Relaxed point defects in Al5PSi18C20N4 (P1)

Each is one defect in a periodic cell, named by the atoms that it adds and removes. Nearby atoms may have rearranged, and its site needn't be the most stable one. Unless it was free, the lattice is the bulk crystal's, which may come from another functional.

Al in place of one N atom (Al21C80N15P4Si72, charge +1, atomic moments summing to 0.4 μB), loosely relaxed in r2SCAN:
192
Lattice="0.0003 -12.3267 0.0004 10.6796 6.1631 -0.0032 -0.0042 -0.0006 15.1366" pbc="T T T"
Al 5.315 0.021 0.017
C 2.588 -10.798 1.685
C 5.367 -9.198 1.791
C 2.664 -4.616 1.791
C 7.997 -4.623 1.821
C 7.995 1.536 1.812
C 2.658 -7.705 1.868
C 10.652 -3.079 1.872
C 5.327 -3.048 1.883
C 2.663 -1.539 1.877
C 7.966 -1.524 1.878
C 10.649 -0.007 1.941
C 10.669 3.075 1.885
C 8.002 4.617 1.888
C 5.327 -6.148 1.962
C 5.275 0.077 2.03
C 10.67 6.156 1.972
Si 1.767 -9.259 2.434
Si 1.739 -6.156 2.43
Si 4.331 1.682 2.403
Si 4.457 -7.702 2.46
Si 7.093 -6.179 2.489
Si 4.467 -4.606 2.454
Si 9.799 -4.636 2.489
Si 1.767 -3.068 2.469
Si 7.1 -3.066 2.476
Si 4.438 -1.496 2.514
Si 9.754 -1.531 2.461
Si 1.764 -0.001 2.468
Si 7.058 0.013 2.503
Si 9.79 1.527 2.48
Si 7.093 3.083 2.463
Si 9.785 4.627 2.5
N 1.769 -9.311 4.211
N 4.477 -7.758 4.249
N 1.762 -6.088 4.194
N 4.449 -4.573 4.24
N 1.786 -3.077 4.248
N 9.74 -1.557 4.249
N 7.132 -6.174 4.272
N 9.771 -4.627 4.273
N 7.121 -3.098 4.251
N 4.452 -1.55 4.295
N 1.866 0.035 4.262
N 7.132 -0.005 4.281
N 9.757 1.547 4.263
N 7.078 3.029 4.251
N 9.787 4.602 4.285
Al 3.732 -9.59 4.534
Al 0.84 -7.689 4.824
Al 3.573 -6.11 4.831
Al 0.892 -10.8 4.978
Al 6.227 -7.733 4.979
Al 8.903 -6.177 4.991
Al 0.867 -4.598 4.959
Al 6.236 -4.635 4.977
Al 3.553 -3.066 4.999
Al 8.892 -3.102 4.991
Al 6.235 -1.551 4.988
Al 0.914 -1.525 4.972
Al 8.894 -0.002 4.991
Al 8.874 3.067 4.989
Al 3.645 0.006 5.069
Al 6.193 1.476 5.073
Al 2.774 -7.877 6.212
C 0.942 -7.753 6.938
C 3.572 -6.24 6.941
C 6.239 -4.658 6.946
C 0.892 -4.635 6.938
C 0.902 -1.569 6.941
C 0.886 -10.85 6.959
C 3.591 -9.312 7.043
C 6.284 -7.74 6.959
C 8.912 -6.192 6.956
C 3.567 -3.129 6.961
C 8.916 -3.111 6.956
C 6.244 -1.569 6.956
C 3.565 -0.054 7.018
C 8.931 -0.036 6.955
C 6.277 1.507 7.022
C 8.915 3.054 6.954
Si 7.148 -6.184 7.568
Si 1.741 -6.114 7.634
Si 4.473 -4.651 7.56
Si 9.784 -4.662 7.568
Si 1.789 -3.097 7.562
Si 7.128 -3.108 7.561
Si 4.468 -1.589 7.584
Si 9.793 -1.578 7.561
Si 1.787 -0.058 7.584
Si 7.148 -0.045 7.585
Si 4.491 1.467 7.592
Si 9.791 1.516 7.562
Si 7.162 3.042 7.59
Si 9.803 4.595 7.557
Si 1.73 -9.407 7.695
Si 4.614 -7.753 7.701
C 1.774 -9.28 9.525
C 4.476 -7.727 9.534
C 1.783 -6.187 9.493
C 7.127 -6.188 9.473
C 4.455 -4.66 9.459
C 9.794 -4.651 9.467
C 1.782 -3.105 9.462
C 7.126 -3.109 9.464
C 4.462 -1.574 9.482
C 9.806 -1.566 9.464
C 1.779 -0.031 9.484
C 7.132 -0.035 9.484
C 4.462 1.509 9.485
C 9.799 1.515 9.462
C 7.132 3.062 9.483
C 9.799 4.598 9.461
Si 2.676 -7.729 10.107
Si 5.361 -6.17 10.12
Si 2.679 -4.632 10.082
Si 8.015 -4.645 10.078
Si 0.002 -3.105 10.082
Si 5.348 -3.111 10.086
Si 10.659 -3.112 10.103
Si 2.678 -1.571 10.088
Si 8.016 -1.572 10.09
Si -0.001 -0.029 10.096
Si 5.351 -0.034 10.104
Si 10.67 -0.02 10.104
Si 2.684 1.494 10.1
Si 8.019 1.515 10.078
Si 5.362 3.035 10.114
Si 8.026 4.6 10.088
C 2.671 -7.72 11.988
C 5.341 -6.168 12.013
C 2.671 -4.633 11.963
C 8.009 -4.635 11.966
C -0.003 -3.103 11.978
C 5.339 -3.105 11.983
C 10.662 -3.099 11.979
C 2.671 -1.563 11.985
C 8.011 -1.562 11.991
C 5.339 -0.015 12.005
C 10.675 -0.014 12.007
C 2.666 1.523 11.969
C 8.013 1.528 11.962
C 5.342 3.058 11.992
C 8.019 4.607 11.984
C 10.671 6.144 11.997
Si 0.886 -10.796 12.585
Si 3.559 -9.271 12.582
Si 0.883 -7.734 12.616
Si 6.238 -7.723 12.607
Si 3.543 -6.164 12.6
Si 8.881 -6.167 12.602
Si 0.903 -4.628 12.602
Si 6.247 -4.624 12.615
Si 3.562 -3.104 12.587
Si 8.89 -3.107 12.597
Si 0.886 -1.569 12.615
Si 6.223 -1.563 12.62
Si 3.544 -0.012 12.594
Si 8.876 -0.005 12.599
Si 6.249 1.525 12.606
Si 8.9 3.058 12.586
C 0.943 -10.735 14.458
C 3.549 -9.308 14.499
C 0.887 -7.784 14.475
C 6.239 -7.763 14.454
C 3.441 -6.117 14.493
C 8.778 -6.116 14.502
C 0.978 -4.571 14.499
C 6.317 -4.559 14.511
C 3.555 -3.141 14.519
C 8.881 -3.138 14.529
C 0.888 -1.618 14.48
C 6.212 -1.593 14.488
C 3.433 0.041 14.48
C 8.774 0.046 14.493
C 6.319 1.59 14.496
C 8.895 3.02 14.524
P 2.609 -10.802 15.033
Si 0.01 -9.259 15.111
Si 2.618 -7.714 15.1
Si 7.957 -7.709 15.116
Al 5.336 -6.167 15.114
P 2.649 -4.626 15.085
P 7.984 -4.629 15.102
Si 0.022 -3.095 15.122
Si 5.36 -3.078 15.12
Si 2.618 -1.545 15.109
Si 7.942 -1.537 15.113
Al 10.667 -0.011 15.101
P 7.984 1.533 15.094
Si 5.373 3.083 15.071
Al 10.671 6.155 15.119

Al in place of one N atom (Al21C80N15P4Si72, charge -1, atomic moments summing to 0.4 μB), relaxed in r2SCAN:
192
Lattice="0.0003 -12.3267 0.0004 10.6796 6.1631 -0.0032 -0.0042 -0.0006 15.1366" pbc="T T T"
C 2.697 1.488 1.715
C 2.708 -7.649 1.797
C 2.671 -4.624 1.812
C 8.007 -4.627 1.816
C 10.608 -3.087 1.8
C 8.007 1.536 1.822
C 5.337 -3.088 1.895
C 2.674 -1.545 1.871
C 8.004 -1.545 1.876
C 5.337 3.076 1.892
C 10.677 3.078 1.893
C 8.009 4.621 1.888
C 5.336 -6.168 1.968
C 5.332 -0.011 1.954
C 10.674 -0.007 1.976
C 10.677 6.158 1.969
Si 1.78 -9.247 2.197
Si 4.448 -7.702 2.508
Si 1.761 -6.179 2.505
Si 7.097 -6.17 2.487
Si 4.465 -4.639 2.501
Si 9.812 -4.631 2.494
Si 1.781 -3.072 2.474
Si 7.116 -3.074 2.486
Si 4.452 -1.534 2.506
Si 9.792 -1.536 2.516
Si 1.765 -0.012 2.488
Si 7.093 -0.02 2.485
Si 4.464 1.525 2.493
Si 9.806 1.526 2.5
Si 7.111 3.089 2.487
Si 9.794 4.632 2.509
N 1.791 -3.078 4.246
N 4.508 -7.693 4.294
N 7.134 -6.151 4.266
N 1.799 -6.005 4.274
N 9.719 -4.653 4.277
N 4.433 -4.619 4.279
N 7.126 -3.096 4.26
N 4.447 -1.556 4.288
N 9.648 -1.476 4.29
N 1.804 -0.112 4.266
N 7.123 0.006 4.26
N 4.541 1.485 4.271
N 9.761 1.569 4.282
N 7.132 3.077 4.264
N 9.779 4.609 4.293
Al 1.757 -9.19 4.359
Al 6.263 -7.679 4.992
Al 3.545 -6.184 5.013
Al 8.869 -6.177 5.004
Al 0.882 -4.552 4.996
Al 6.221 -4.62 4.987
Al 3.561 -3.084 4.999
Al 8.922 -3.073 5.014
Al 0.894 -1.59 4.989
Al 6.232 -1.545 4.982
Al 3.56 0.013 5.006
Al 8.844 0.038 5.009
Al 6.272 1.514 4.991
Al 8.892 3.091 5.012
Al 0.772 -11.082 5.138
Al 0.694 -7.37 5.113
Al 3.873 -9.299 5.16
C 6.236 -7.697 6.962
C 3.555 -6.166 6.983
C 8.895 -6.162 6.971
C 0.884 -4.605 6.966
C 6.229 -4.618 6.957
C 3.557 -3.078 6.966
C 8.905 -3.076 6.983
C 0.888 -1.54 6.961
C 6.231 -1.537 6.953
C 3.558 0.009 6.979
C 8.89 0.014 6.975
C 6.234 1.545 6.963
C 8.896 3.088 6.972
C 0.864 -10.824 7.063
C 3.612 -9.241 7.08
C 0.855 -7.641 7.057
Si 1.774 -9.232 7.54
Si 4.465 -7.69 7.61
Si 7.116 -6.159 7.57
Si 1.774 -6.14 7.606
Si 4.448 -4.623 7.567
Si 9.774 -4.627 7.605
Si 1.78 -3.076 7.571
Si 7.12 -3.078 7.564
Si 4.45 -1.537 7.566
Si 9.772 -1.523 7.607
Si 1.781 -0.015 7.607
Si 7.115 0 7.572
Si 4.465 1.531 7.611
Si 9.787 1.546 7.573
Si 7.118 3.087 7.571
Si 9.788 4.627 7.572
C 1.775 -9.239 9.468
C 4.459 -7.691 9.505
C 7.116 -6.163 9.478
C 1.782 -6.149 9.504
C 4.452 -4.621 9.474
C 9.778 -4.624 9.496
C 1.778 -3.078 9.472
C 7.115 -3.079 9.472
C 4.453 -1.542 9.477
C 9.776 -1.536 9.503
C 1.783 -0.012 9.502
C 7.116 -0.001 9.479
C 4.459 1.529 9.499
C 9.79 1.542 9.475
C 7.118 3.085 9.474
C 9.79 4.624 9.478
Si 2.668 -10.782 10.075
Si -0.003 -9.245 10.089
Si 2.67 -7.703 10.09
Si -0.003 -6.16 10.106
Si 5.342 -6.156 10.106
Si 2.672 -4.614 10.082
Si 8.002 -4.621 10.082
Si -0.001 -3.083 10.088
Si 5.338 -3.084 10.084
Si 2.674 -1.549 10.093
Si 8.003 -1.542 10.096
Si -0.003 0 10.105
Si 5.342 -0.006 10.105
Si 8.008 1.541 10.075
Si 5.34 3.08 10.092
Si 8.01 4.622 10.087
C 2.674 -7.706 11.99
C -0.004 -6.159 12.016
C 5.343 -6.159 12.013
C 2.67 -4.611 11.965
C 8.002 -4.624 11.966
C -0.004 -3.088 11.988
C 5.337 -3.089 11.984
C 10.674 -3.088 11.98
C 2.672 -1.554 11.987
C 8.006 -1.543 11.993
C -0.004 -0.003 12.013
C 5.345 -0.005 12.009
C 2.671 1.542 11.959
C 8.01 1.543 11.967
C 5.342 3.075 11.986
C 8.012 4.618 11.993
Si 0.906 -10.782 12.599
Si 3.563 -9.258 12.583
Si 0.888 -7.718 12.614
Si 6.229 -7.718 12.622
Si 8.88 -6.153 12.601
Si 3.545 -6.144 12.587
Si 0.907 -4.617 12.611
Si 6.244 -4.616 12.612
Si 3.563 -3.094 12.593
Si 8.89 -3.095 12.578
Si 0.89 -1.557 12.62
Si 6.227 -1.559 12.622
Si 3.546 -0.002 12.577
Si 8.881 0.009 12.603
Si 6.246 1.544 12.608
Si 8.9 3.069 12.592
C 0.987 -10.737 14.487
C 3.568 -9.31 14.508
C 0.899 -7.776 14.47
C 6.237 -7.777 14.487
C 3.455 -6.091 14.466
C 8.785 -6.113 14.501
C 0.985 -4.567 14.511
C 6.32 -4.568 14.509
C 3.565 -3.139 14.526
C 8.881 -3.141 14.492
C 0.899 -1.615 14.485
C 6.236 -1.618 14.482
C 3.457 0.025 14.451
C 8.787 0.049 14.503
C 6.325 1.594 14.509
C 8.902 3.023 14.531
Si 0.005 -9.257 15.086
Si 2.643 -7.684 15.078
Si 7.965 -7.705 15.122
Al 0.005 -6.174 15.133
Al 5.335 -6.167 15.125
P 2.659 -4.626 15.098
P 7.99 -4.624 15.098
Si 0.031 -3.091 15.131
Si 5.368 -3.091 15.132
Si 2.634 -1.545 15.109
Si 7.963 -1.548 15.116
Al 0.005 -0.001 15.125
Al 5.336 -0.012 15.116
P 2.671 1.503 15.054
P 7.992 1.533 15.105
Si 5.365 3.071 15.126

Al in place of one C atom (Al21C79N16P4Si72, charge -1), relaxed in r2SCAN:
192
Lattice="0.0003 -12.3267 0.0004 10.6796 6.1631 -0.0032 -0.0042 -0.0006 15.1366" pbc="T T T"
Si 0.033 -3.088 -0.001
Si 5.37 -3.088 0
C 2.681 -7.682 1.849
C 2.668 -4.624 1.827
C 7.986 -4.624 1.785
C 2.682 -1.564 1.849
C 2.672 1.54 1.788
C 8.007 1.539 1.827
C 5.335 -9.246 1.898
C 5.336 -3.084 1.898
C 10.674 -3.078 1.858
C 8.008 -1.542 1.89
C 10.676 3.081 1.897
C 8.008 4.623 1.891
C 10.672 6.158 1.936
C 5.333 -6.165 1.975
C 5.332 -0.003 1.975
C 10.673 -0.003 1.973
Si 1.787 -9.207 2.411
Si 9.772 -4.633 2.419
Si 1.775 -0.039 2.42
Si 4.45 -7.692 2.512
Si 1.762 -6.173 2.498
Si 7.096 -6.172 2.499
Si 4.465 -4.633 2.507
Si 1.775 -3.073 2.489
Si 7.109 -3.073 2.489
Si 4.451 -1.535 2.512
Si 9.794 -1.536 2.511
Si 7.097 -0.012 2.503
Si 4.46 1.531 2.503
Si 9.807 1.531 2.505
Si 7.111 3.093 2.493
Si 9.794 4.637 2.511
N 1.813 -9.201 4.148
N 9.694 -4.607 4.158
N 1.835 -0.045 4.16
N 4.439 -7.713 4.288
N 1.8 -6.156 4.272
N 7.134 -6.152 4.272
N 4.43 -4.611 4.281
N 1.785 -3.088 4.258
N 7.118 -3.091 4.258
N 4.441 -1.553 4.289
N 9.788 -1.56 4.291
N 7.136 0.008 4.278
N 4.421 1.553 4.281
N 9.772 1.553 4.281
N 7.122 3.076 4.263
N 9.79 4.626 4.292
Al 0.872 -10.79 4.635
Al 3.53 -9.247 5.017
Al 0.9 -7.726 5.001
Al 6.226 -7.697 4.998
Al 3.563 -6.164 5.015
Al 8.917 -6.14 5.014
Al 0.891 -4.622 5
Al 6.224 -4.622 5.002
Al 3.554 -3.078 5.018
Al 8.905 -3.097 5.015
Al 0.902 -1.513 5.002
Al 6.226 -1.544 5
Al 3.543 0.003 5.013
Al 8.908 -0.005 5.01
Al 6.217 1.541 4.999
Al 8.899 3.092 5.013
Al 0.888 -10.788 6.892
C 3.643 -9.19 6.979
C 6.23 -7.701 6.96
C 0.894 -7.602 6.965
C 3.566 -6.152 6.978
C 8.81 -6.207 6.975
C 0.891 -4.62 6.963
C 6.219 -4.62 6.969
C 3.563 -3.088 6.981
C 8.812 -3.034 6.974
C 0.896 -1.639 6.966
C 6.229 -1.54 6.963
C 3.642 -0.048 6.974
C 8.898 0.004 6.967
C 6.232 1.543 6.959
C 8.896 3.081 6.97
Si 4.483 -7.68 7.58
Si 7.082 -6.18 7.577
Si 1.781 -6.124 7.577
Si 4.45 -4.622 7.579
Si 1.781 -3.119 7.578
Si 7.083 -3.063 7.576
Si 4.481 -1.56 7.58
Si 9.79 -1.539 7.565
Si 7.117 -0.002 7.563
Si 4.45 1.541 7.566
Si 9.791 1.541 7.563
Si 7.117 3.085 7.562
Si 9.79 4.625 7.565
Si 1.909 -9.016 7.662
Si 9.526 -4.624 7.667
Si 1.908 -0.229 7.67
C 4.458 -7.693 9.495
C 1.783 -6.155 9.494
C 7.105 -6.164 9.493
C 4.451 -4.624 9.488
C 1.783 -3.09 9.489
C 7.106 -3.08 9.488
C 4.457 -1.549 9.495
C 9.792 -1.541 9.476
C 7.117 -0.001 9.476
C 4.45 1.54 9.472
C 9.791 1.539 9.47
C 7.117 3.084 9.471
C 9.792 4.625 9.477
C 1.802 -9.199 9.555
C 9.739 -4.624 9.557
C 1.804 -0.047 9.564
Si -0.003 -9.247 10.089
Si 2.685 -7.682 10.129
Si 0.001 -6.162 10.096
Si 5.337 -6.16 10.113
Si 2.672 -4.622 10.091
Si 7.981 -4.622 10.116
Si 0 -3.085 10.085
Si 5.336 -3.087 10.101
Si 2.686 -1.568 10.131
Si 8.009 -1.544 10.084
Si -0.002 -0.001 10.103
Si 5.338 -0.001 10.095
Si 2.67 1.542 10.077
Si 8.01 1.542 10.069
Si 5.338 3.081 10.083
Si 8.009 4.622 10.085
C 2.684 -7.691 12.026
C -0.003 -6.16 12.016
C 5.337 -6.16 12.027
C 2.672 -4.619 11.98
C 7.989 -4.619 11.999
C -0.003 -3.089 11.989
C 5.336 -3.089 11.999
C 10.675 -3.085 11.99
C 2.684 -1.562 12.028
C 8.012 -1.542 11.994
C -0.004 -0.001 12.024
C 5.34 0.002 12.014
C 2.674 1.545 11.972
C 8.01 1.545 11.966
C 5.339 3.076 11.987
C 8.012 4.618 11.995
Si 0.907 -10.778 12.602
Si 3.564 -9.253 12.592
Si 0.89 -7.714 12.62
Si 6.229 -7.718 12.623
Si 8.877 -6.153 12.603
Si 3.546 -6.144 12.618
Si 0.907 -4.616 12.612
Si 6.234 -4.615 12.624
Si 3.565 -3.102 12.609
Si 8.896 -3.092 12.591
Si 0.89 -1.559 12.623
Si 6.228 -1.555 12.623
Si 3.544 0.008 12.602
Si 8.881 0.011 12.6
Si 6.246 1.548 12.607
Si 8.9 3.07 12.591
C 0.986 -10.726 14.5
C 3.566 -9.299 14.525
C 0.898 -7.769 14.482
C 6.237 -7.775 14.491
C 3.451 -6.1 14.507
C 8.778 -6.111 14.5
C 0.985 -4.564 14.517
C 6.31 -4.564 14.512
C 3.566 -3.148 14.535
C 8.894 -3.136 14.524
C 0.898 -1.617 14.485
C 6.236 -1.612 14.491
C 3.45 0.051 14.497
C 8.785 0.053 14.505
C 6.324 1.599 14.512
C 8.901 3.025 14.533
P 2.658 -10.788 15.088
Si 0.026 -9.247 15.109
Si 2.632 -7.692 15.102
Si 7.965 -7.703 15.125
Al 0.001 -6.166 15.131
Al 5.339 -6.166 15.133
P 2.655 -4.624 15.113
P 7.976 -4.625 15.09
Si 2.633 -1.553 15.102
Si 7.964 -1.541 15.124
Al -0.002 -0.004 15.102
Al 5.34 -0.002 15.129
P 7.992 1.538 15.108
Si 5.368 3.075 15.132

Si in place of one N atom (Al20C80N15P4Si73, charge +1), loosely relaxed in r2SCAN:
192
Lattice="0.0003 -12.3267 0.0004 10.6796 6.1631 -0.0032 -0.0042 -0.0006 15.1366" pbc="T T T"
Si 5.348 -3.068 0.007
Si 7.95 -1.516 -0.002
Al 5.301 0.052 0.007
C 2.551 -10.747 1.703
C 5.362 -9.112 1.775
C 2.654 -4.612 1.827
C 7.99 -4.603 1.819
C 7.992 1.559 1.835
C 2.652 -7.688 1.874
C 7.996 -7.679 1.87
C 5.319 -3.051 1.907
C 10.639 -3.066 1.873
C 2.649 -1.525 1.901
C 7.981 -1.519 1.898
C 10.661 3.094 1.897
C 5.328 -6.124 1.952
C 10.653 -6.147 1.955
C 10.658 0.008 1.975
Si 4.32 1.778 2.123
C 5.263 0.108 2.233
Si 1.723 -9.205 2.456
Si 4.442 -7.637 2.477
Si 1.745 -6.164 2.497
Si 7.088 -6.153 2.49
Si 4.452 -4.616 2.504
Si 9.784 -4.619 2.493
Si 1.754 -3.07 2.497
Si 7.096 -3.057 2.5
Si 9.776 -1.522 2.512
Si 1.727 -0.006 2.5
Si 9.801 1.543 2.51
Si 7.116 3.121 2.481
Si 9.775 4.65 2.497
Si 4.394 -1.555 2.583
Si 7.137 0.022 2.566
Si 4.687 1.092 4.07
N 1.768 -9.279 4.229
N 4.459 -7.724 4.256
N 1.799 -6.177 4.275
N 7.129 -6.152 4.266
N 4.428 -4.669 4.278
N 9.759 -4.611 4.27
N 1.767 -3.117 4.271
N 7.118 -3.097 4.268
N 4.424 -1.724 4.338
N 9.819 -1.584 4.287
N 1.692 -0.057 4.279
N 7.279 -0.064 4.319
N 9.787 1.546 4.29
N 7.212 3.125 4.253
N 9.77 4.623 4.274
Al 0.868 -10.814 4.994
Al 3.521 -9.203 4.955
Al 0.9 -7.728 4.992
Al 6.248 -7.711 4.987
Al 3.566 -6.194 5.004
Al 8.893 -6.159 4.997
Al 0.889 -4.648 5.006
Al 6.22 -4.631 4.996
Al 3.534 -3.2 5.042
Al 8.892 -3.089 5.011
Al 0.827 -1.583 4.995
Al 6.231 -1.556 5.033
Al 9.002 -0.048 5.036
Al 8.948 3.109 5.008
Al 6.589 1.558 5.135
Al 3.356 -0.323 5.156
C 3.571 -9.282 6.927
C 0.884 -10.803 6.958
C 0.896 -7.721 6.955
C 6.237 -7.716 6.953
C 3.561 -6.183 6.964
C 8.897 -6.171 6.959
C 0.889 -4.635 6.967
C 6.224 -4.627 6.961
C 3.549 -3.104 6.992
C 8.893 -3.086 6.972
C 0.888 -1.556 6.96
C 6.225 -1.542 6.989
C 8.914 -0.01 6.987
C 6.272 1.533 7.038
C 8.901 3.072 6.97
C 3.535 -0.047 7.052
Si 1.776 -9.268 7.553
Si 4.46 -7.721 7.555
Si 1.779 -6.179 7.57
Si 7.117 -6.169 7.564
Si 4.449 -4.641 7.579
Si 9.782 -4.632 7.566
Si 1.771 -3.095 7.583
Si 7.114 -3.088 7.578
Si 4.448 -1.572 7.614
Si 9.794 -1.555 7.579
Si 1.756 -0.017 7.605
Si 7.136 -0.02 7.608
Si 4.462 1.506 7.554
Si 9.793 1.531 7.582
Si 7.132 3.086 7.602
Si 9.785 4.618 7.57
C 1.778 -9.25 9.458
C 4.445 -7.714 9.464
C 1.77 -6.167 9.476
C 7.112 -6.167 9.472
C 4.445 -4.628 9.478
C 9.783 -4.628 9.467
C 1.767 -3.082 9.482
C 7.11 -3.082 9.482
C 4.446 -1.552 9.508
C 9.785 -1.543 9.482
C 1.757 -0.007 9.497
C 7.117 -0.009 9.504
C 4.447 1.531 9.464
C 9.785 1.54 9.48
C 7.119 3.09 9.49
C 9.785 4.622 9.472
Si 2.664 -7.708 10.074
Si 8.01 -7.701 10.088
Si 5.331 -6.164 10.086
Si 10.662 -6.166 10.099
Si 2.661 -4.623 10.076
Si 8.002 -4.623 10.072
Si 5.333 -3.089 10.102
Si 10.67 -3.086 10.072
Si 2.659 -1.546 10.099
Si 8.004 -1.547 10.103
Si 5.332 -0.004 10.104
Si 10.67 0 10.097
Si 2.664 1.536 10.067
Si 8.005 1.543 10.084
Si 5.332 3.073 10.078
Si 10.668 3.081 10.089
C 2.654 -10.777 11.96
C 5.327 -9.241 11.98
C 2.658 -7.697 11.979
C 8.009 -7.695 11.985
C 10.657 -6.159 12.006
C 5.325 -6.149 11.997
C 2.656 -4.61 11.969
C 7.996 -4.611 11.965
C 5.325 -3.076 12.006
C 10.658 -3.076 11.967
C 2.657 -1.538 12.004
C 7.994 -1.535 12.013
C 5.322 0.013 12.023
C 10.663 0.01 12.013
C 7.998 1.553 11.977
C 10.664 3.084 11.99
Si 0.874 -10.77 12.572
Si 3.543 -9.242 12.565
Si 0.874 -7.71 12.608
Si 6.225 -7.694 12.584
Si 3.529 -6.143 12.59
Si 8.866 -6.14 12.597
Si 0.892 -4.607 12.609
Si 6.233 -4.604 12.606
Si 3.545 -3.085 12.598
Si 8.882 -3.083 12.587
Si 0.873 -1.545 12.623
Si 6.208 -1.535 12.638
Si 3.526 0.017 12.596
Si 8.869 0.021 12.607
Si 6.232 1.556 12.603
Si 8.887 3.082 12.59
C 6.24 -7.722 14.432
C 0.925 -10.708 14.453
C 3.535 -9.28 14.501
C 0.876 -7.759 14.477
C 3.43 -6.095 14.495
C 8.767 -6.086 14.497
C 0.968 -4.55 14.514
C 6.306 -4.532 14.508
C 3.542 -3.123 14.54
C 8.871 -3.114 14.528
C 0.878 -1.596 14.492
C 6.198 -1.566 14.535
C 3.415 0.077 14.511
C 8.765 0.071 14.512
C 6.303 1.624 14.523
C 8.884 3.042 14.533
P 2.571 -10.761 15.028
Si 5.371 -9.178 15.042
Si -0.005 -9.23 15.11
Si 2.604 -7.683 15.102
Si 7.953 -7.677 15.106
Al 5.327 -6.136 15.107
Al 10.655 -6.147 15.111
P 2.635 -4.613 15.106
P 7.973 -4.604 15.102
Si 0.013 -3.075 15.133
Si 2.603 -1.53 15.127
Al 10.664 0.012 15.124
P 7.981 1.558 15.111
